Relaxed point defects in Zn8PbGe3O16 (P2)

Each is one defect in a periodic cell, named by the atoms that it adds and removes. Nearby atoms may have rearranged, and its site needn't be the most stable one. Unless it was free, the lattice is the bulk crystal's, which may come from another functional.

Li in place of one Zn atom (Ge12LiO64Pb4Zn31, charge +1), loosely relaxed in r2SCAN:
112
Lattice="-5.962 6.0114 8.3487 5.962 6.0114 -8.3487 -6.0606 6.0114 -8.4604" pbc="T T T"
Zn -1.416 11.964 -14.759
O -1.723 9.145 -12.743
Ge -3.071 10.557 -12.635
Zn -0.079 10.555 -12.585
O -1.677 11.842 -12.65
O 1.556 9.142 -12.441
Zn -1.602 13.548 -11.661
O -3.19 10.402 -10.713
O 0.055 7.632 -10.555
O 2.714 7.59 -10.559
Ge 1.379 9 -10.552
O 0.096 10.362 -10.555
O -3.271 13.698 -10.576
O -3.332 7.582 -10.545
Zn -1.561 10.465 -9.52
O -4.591 9.018 -8.704
O -4.552 15.064 -8.657
O 1.452 8.935 -8.631
O -4.631 12.081 -8.477
O 4.541 6.029 -8.351
O -1.62 6.061 -8.392
Pb 2.99 7.377 -8.439
Pb -3.131 7.515 -8.386
Zn -0.078 7.46 -8.42
O -1.497 12.061 -8.389
Pb -3.055 13.468 -8.43
O -1.525 8.985 -8.183
O -4.876 6.298 -7.714
Zn -4.56 10.469 -7.36
Zn 1.365 10.463 -7.376
Zn -4.554 16.368 -7.183
O -5.594 7.109 -6.659
Zn -1.376 6.021 -6.261
O -2.727 7.626 -6.263
O -0.11 7.671 -6.264
Ge -1.442 9.032 -6.26
O -6.237 10.281 -6.321
O -0.205 10.411 -6.251
Zn -1.427 12.031 -6.269
Zn -7.388 12.054 -6.306
O -6.183 13.651 -6.298
O -2.839 13.657 -6.284
Ge -7.519 15.013 -6.294
O 3.299 7.623 -6.236
O -2.923 10.373 -6.167
O -6.228 16.333 -6.25
O -2.893 4.38 -6.125
Zn 1.536 7.551 -5.168
Zn -4.515 13.526 -5.21
Zn -4.296 7.457 -5.124
O -7.695 9.166 -4.487
O -1.618 3.151 -4.351
O -1.625 9.169 -4.355
Zn -6.055 10.52 -4.277
Ge -3.039 10.533 -4.25
O -7.674 11.824 -4.271
O -4.44 11.784 -4.302
Ge -2.998 4.505 -4.19
Zn -0.007 4.592 -4.206
O -4.384 5.762 -4.217
O -1.642 5.819 -4.172
O 1.627 5.846 -4.209
Zn -0.048 10.573 -4.209
O -1.669 11.822 -4.203
O -4.425 9.125 -4.121
O 1.59 3.171 -4.037
O 1.591 9.199 -4.036
Zn -7.579 13.534 -3.263
Zn -1.522 7.539 -3.222
Zn -1.551 13.539 -3.245
O -9.176 10.46 -2.359
O -3.131 4.343 -2.282
O -3.162 10.377 -2.326
O 0.103 1.677 -2.16
O 0.146 4.426 -2.161
Zn -4.671 5.991 -2.189
O -5.898 7.648 -2.229
O -3.225 7.625 -2.184
Ge -4.588 9.016 -2.213
O -5.885 10.372 -2.239
Zn -4.678 12 -2.223
Ge 1.397 3.049 -2.142
Zn 1.364 6.046 -2.144
O 0.135 7.714 -2.125
Ge 1.439 9.086 -2.122
O 0.178 10.473 -2.123
Zn -7.521 10.471 -1.174
Zn -1.498 4.454 -1.118
Zn -1.523 10.458 -1.117
O -4.528 8.974 -0.294
Li -0.104 1.59 -0.146
O -4.587 6.054 -0.111
Zn -6.023 7.5 -0.069
O -4.603 12.037 -0.085
Pb -2.999 7.431 -0.035
Zn -0.004 7.511 0.004
O -1.433 6.029 0.052
O -1.518 2.977 0.225
O -7.498 9.002 0.17
O -1.487 8.975 0.228
Zn -4.502 10.448 1.053
Ge -1.667 3.198 2.051
O -2.797 7.625 2.117
O -6.145 7.663 2.082
Ge -7.435 9.04 2.098
O -6.152 10.405 2.102
O -2.979 4.461 2.22
O -2.872 10.383 2.249
Zn -4.489 7.583 3.15
O -4.387 5.842 4.085
Ge -3.012 4.577 4.183
Zn -4.691 6.115 6.044

Li in place of one Zn atom (Ge30LiO160Pb10Zn79, charge -1), relaxed in r2SCAN:
280
Lattice="11.9734 -6.0114 -8.2929 5.962 12.0228 -8.3487 6.0606 12.0228 8.4604" pbc="T T T"
Zn 16.653 6.026 -14.552
O 17.816 7.665 -14.44
O 16.342 3.154 -12.594
O 16.336 9.183 -12.596
Ge 14.963 4.548 -12.482
O 13.581 5.823 -12.514
O 16.341 5.818 -12.44
Zn 17.958 10.58 -12.437
O 13.566 9.17 -12.34
Zn 16.447 7.541 -11.501
O 12.121 4.385 -10.458
O 14.84 4.391 -10.548
O 12.11 10.391 -10.451
O 14.831 10.401 -10.541
Zn 13.335 -0.005 -10.434
O 14.764 1.631 -10.415
O 12.104 1.65 -10.448
Ge 13.41 3.026 -10.447
Zn 13.332 6.016 -10.446
O 14.762 7.64 -10.417
O 12.098 7.657 -10.446
O 18.108 7.662 -10.389
Ge 13.402 9.036 -10.446
Ge 19.416 9.036 -10.381
O 18.132 10.397 -10.393
Zn 19.344 12.025 -10.377
O 20.772 13.648 -10.355
Zn 10.47 4.449 -9.414
Zn 16.477 4.449 -9.36
Zn 10.454 10.478 -9.402
Zn 16.473 10.466 -9.361
O 7.443 8.969 -8.576
O 13.448 -3.02 -8.527
O 13.461 2.976 -8.522
O 13.456 8.983 -8.52
O 19.469 14.997 -8.461
O 7.37 12.031 -8.375
Li 11.972 -4.533 -8.299
O 10.537 0.037 -8.274
O 13.413 0.036 -8.312
Pb 14.983 1.424 -8.268
Zn 11.975 1.478 -8.294
O 10.533 6.038 -8.272
O 13.413 6.04 -8.319
Pb 8.967 7.437 -8.323
Pb 14.98 7.439 -8.271
Zn 11.972 7.486 -8.295
O 10.498 12.066 -8.267
O 13.395 12.054 -8.313
O 19.423 12.052 -8.255
Pb 14.964 13.45 -8.259
Zn 11.935 13.496 -8.306
O 16.545 6.038 -8.217
Zn 17.983 7.488 -8.237
O 16.536 12.055 -8.219
Zn 17.98 13.499 -8.239
Pb 20.99 13.451 -8.205
O 10.487 2.976 -8.068
O 10.487 8.983 -8.067
O 16.5 8.986 -8.016
O 16.494 14.994 -8.015
Zn 13.466 -1.578 -7.192
Zn 7.465 4.445 -7.229
Zn 13.476 4.451 -7.178
Zn 7.469 10.472 -7.249
Zn 13.475 10.461 -7.177
Zn 19.493 10.463 -7.113
Zn 19.508 16.49 -7.126
O 9.197 -4.38 -6.182
Ge 10.57 -3.004 -6.161
Zn 10.614 -0.005 -6.153
O 9.183 1.631 -6.172
O 5.836 7.646 -6.193
O 9.187 7.634 -6.173
Ge 4.535 9.031 -6.198
O 5.833 10.372 -6.178
Zn 10.61 12.024 -6.16
O 11.834 -1.616 -6.12
O 11.845 1.649 -6.14
O 15.196 1.625 -6.119
Ge 10.54 3.023 -6.143
O 11.825 4.384 -6.129
Zn 10.617 6.014 -6.149
Zn 16.629 6.013 -6.096
O 15.195 7.639 -6.124
O 11.847 7.658 -6.142
O 17.86 7.659 -6.086
Ge 10.54 9.035 -6.143
Ge 16.552 9.035 -6.092
O 11.825 10.394 -6.131
O 17.837 10.395 -6.079
Zn 16.628 12.024 -6.098
O 9.187 13.644 -6.148
O 21.211 13.644 -6.059
O 11.847 13.669 -6.139
O 15.197 13.651 -6.116
O 17.86 13.67 -6.089
Ge 10.534 15.039 -6.149
Ge 16.557 15.046 -6.093
O 11.823 16.401 -6.133
O 17.846 16.404 -6.081
Zn 16.641 18.037 -6.095
O 9.111 -1.611 -6.042
O 9.107 4.387 -6.042
O 15.117 4.383 -5.992
O 9.108 10.39 -6.04
O 15.117 10.4 -5.994
O 15.123 16.408 -5.991
O 21.139 16.399 -5.936
Zn 7.498 1.522 -5.108
Zn 13.511 1.523 -5.056
Zn 7.5 7.538 -5.109
Zn 13.513 7.537 -5.052
Zn 13.508 13.545 -5.057
Zn 7.488 13.554 -5.106
Zn 19.526 13.551 -4.998
Zn 19.551 19.566 -5.02
O 4.367 3.154 -4.3
O 7.612 -0.191 -4.151
O 10.376 3.159 -4.245
O 16.385 3.154 -4.197
O 7.612 5.818 -4.153
O 10.379 9.165 -4.246
O 16.383 9.173 -4.202
O 10.381 15.182 -4.245
O 16.392 15.18 -4.195
Ge 8.994 -1.472 -4.126
Zn 5.986 -1.442 -4.145
O 10.369 -0.184 -4.073
O 13.628 -0.189 -4.094
Ge 8.99 4.539 -4.115
Ge 15.002 4.539 -4.064
Zn 5.982 4.566 -4.143
Zn 11.996 4.574 -4.086
O 4.359 5.817 -4.136
O 10.367 5.819 -4.078
O 13.623 5.818 -4.103
Ge 8.994 10.548 -4.115
Zn 5.989 10.584 -4.148
Zn 12.001 10.578 -4.09
Ge 15.005 10.55 -4.062
O 7.621 11.828 -4.147
O 10.375 11.825 -4.077
O 13.627 11.83 -4.101
O 19.638 11.835 -4.05
Ge 8.992 16.561 -4.117
Zn 11.997 16.588 -4.095
Ge 15.007 16.559 -4.066
O 10.371 17.841 -4.079
O 13.627 17.836 -4.105
O 7.606 3.157 -3.987
O 16.376 5.817 -4.034
O 7.611 9.164 -3.983
Zn 18.011 10.578 -4.034
O 16.381 11.834 -4.032
O 7.613 15.186 -3.978
Zn 18.016 16.596 -4.039
O 16.383 17.84 -4.026
O 13.616 3.156 -3.934
O 13.616 9.171 -3.935
O 13.622 15.177 -3.934
O 19.633 15.185 -3.881
Zn 4.444 1.525 -3.162
Zn 4.475 7.535 -3.185
Zn 10.482 1.528 -3.119
Zn 10.487 7.537 -3.121
Zn 16.508 7.54 -3.074
Zn 10.479 13.545 -3.13
Zn 16.501 13.546 -3.07
Zn 10.485 19.561 -3.127
Zn 16.493 19.561 -3.073
O 2.861 4.395 -2.249
O 8.874 4.385 -2.189
O 8.881 10.392 -2.187
O 8.879 16.41 -2.186
Zn 7.356 -0.001 -2.084
O 2.776 1.626 -2.108
O 6.132 1.646 -2.1
O 8.794 1.628 -2.059
Ge 7.435 3.02 -2.091
O 6.152 4.38 -2.101
O 14.888 4.381 -2.14
Zn 7.364 6.009 -2.081
O 8.8 7.633 -2.061
O 6.139 7.657 -2.092
Ge 7.445 9.032 -2.088
O 6.16 10.392 -2.104
O 14.892 10.397 -2.138
Zn 7.365 12.027 -2.086
O 8.799 13.649 -2.057
O 12.171 16.399 -2.052
O 14.889 16.404 -2.139
O 12.15 1.65 -2.037
Ge 13.457 3.025 -2.036
O 12.17 4.385 -2.049
Zn 13.387 6.016 -2.019
O 14.81 7.633 -2.031
O 12.149 7.658 -2.039
O 18.152 7.661 -2.029
Ge 13.463 9.028 -2.031
Ge 19.436 9.015 -1.962
O 12.173 10.389 -2.048
O 18.174 10.404 -2.003
Zn 13.383 12.018 -2.029
O 14.812 13.647 -2.009
O 12.149 13.665 -2.042
Ge 13.455 15.039 -2.038
Zn 13.38 18.029 -2.031
O 14.809 19.65 -2.011
O 12.15 19.668 -2.045
Ge 13.453 21.052 -2.04
Zn 4.488 4.431 -1.057
Zn 10.519 4.451 -1.005
Zn 10.524 10.456 -1.001
Zn 10.521 16.467 -1.004
Zn 16.531 4.463 -0.932
Zn 16.542 10.445 -0.932
O 7.483 2.971 -0.167
O 7.502 8.98 -0.164
O 7.495 14.996 -0.165
O 13.53 8.972 -0.115
O 13.506 14.992 -0.114
O 7.46 6.039 0.038
O 7.448 12.048 0.035
Pb 2.92 1.423 0.057
O 4.575 6.035 0.076
O 10.6 6.042 0.133
O 13.496 6.056 0.089
Pb 9.031 7.437 0.083
Pb 15.112 7.437 0.113
Zn 6.016 7.481 0.059
Zn 12.06 7.486 0.128
O 10.58 12.048 0.136
O 13.462 12.047 0.091
Pb 9.014 13.448 0.09
Pb 15.027 13.446 0.14
Zn 12.022 13.491 0.112
O 10.581 18.057 0.134
O 13.465 18.055 0.09
Zn 12.023 19.5 0.112
O 16.624 6.021 0.196
O 4.503 2.958 0.285
O 4.53 8.982 0.278
O 10.548 8.982 0.341
O 10.538 14.991 0.34
O 10.544 20.994 0.338
O 16.559 9.005 0.404
Zn 7.512 4.447 1.174
Zn 13.543 10.446 1.227
Zn 7.521 10.459 1.179
Zn 4.648 6.008 2.197
O 9.239 7.637 2.231
O 5.884 7.654 2.207
Ge 4.579 9.031 2.202
O 5.864 10.39 2.217
O 9.232 13.647 2.237
O 3.143 4.385 2.307
O 11.899 7.66 2.272
Ge 10.594 9.036 2.265
O 11.881 10.393 2.273
Zn 10.667 12.021 2.261
O 11.896 13.667 2.264
Ge 10.589 15.042 2.266
O 11.877 16.4 2.276
Zn 10.662 18.03 2.257
O 9.159 10.398 2.365
O 9.16 16.407 2.363
Zn 7.552 7.535 3.293
Zn 7.547 13.548 3.32
O 10.426 9.17 4.159
Zn 6.034 10.583 4.261
Ge 9.035 10.556 4.299
O 7.657 11.826 4.26
O 10.417 11.83 4.33
Ge 9.037 16.558 4.297
O 7.657 9.162 4.412
O 7.658 15.189 4.417
O 8.921 10.383 6.214
O 6.193 10.37 6.29
Zn 7.348 12.034 6.373
